Crystal record: Mg2Sc2InGaC4 (I-42m)

This crystal was built from MgScInC2 (P-4m2; itself a randomly generated crystal) by replacing 50% of the In by Ga in an ordered pattern.

Structure relaxed by PBEsol in the program VASP. Also run on that structure: the hybrid HSEsol (VASP). Relaxed separately: the machine-learned potential PET-OMat-S and rSCAN (VASP).

Computing times, on virtual CPUs of a shared server
Method | k-points | One run
PBEsol (VASP) | 5×5×5 | 77 s on 1 CPU
rSCAN (VASP) | 5×5×5 | 3.8 min on 2 CPUs
HSEsol (VASP) | 3×3×3 | 5.1 min on 6 CPUs
PET-OMat-S | n/a | under 1 s on 1 CPU
One run is the wall time to compute the 10-atom cell from scratch, at fixed geometry with those k-points, plus any analysis of its bands, orbitals and charges, which differs between methods.

A machine-learned potential finds that this structure, once disturbed, distorts and gains at least 296 meV per atom. The formation energy's elemental references include diamond-cubic C.

The crystal is tetragonal (I-42m). Its primitive cell in extended XYZ format, in Å:
10
Lattice="-3.8181 3.8181 0 -3.8181 -3.8181 0 3.8181 0 5.1918" pbc="T T T"
C -3.818 -1.969 1.426
C -3.818 1.969 1.426
C 1.969 0 3.766
C -1.969 0 3.766
Mg 0 0 2.554
Mg -3.818 0 2.638
Sc -1.909 -1.909 2.596
Sc -1.909 1.909 2.596
Ga 0 0 0
In -3.818 0 0

Band gap (eV): PBEsol gives 0.37, HSEsol gives 1.46, rSCAN gives 0.79
Formation energy (eV/atom): PBEsol gives 0.512, PET-OMat-S gives 0.465, rSCAN gives 0.373
Volume per atom (Å³): PBEsol gives 15.14, PET-OMat-S gives 15.62, rSCAN gives 15.27
Harmonic-mean electron mass (m_e): PBEsol gives 0.232, rSCAN gives 0.260
Harmonic-mean hole mass (m_e): PBEsol gives 4.38

In PBEsol the gap is direct in this ordered cell; the conduction edge is mainly Sc d and Ga s.

At 0 K, PBEsol finds it unstable, with imaginary vibration at the zone centre (down to 47i cm⁻¹). In PBEsol it is unstable against its elements.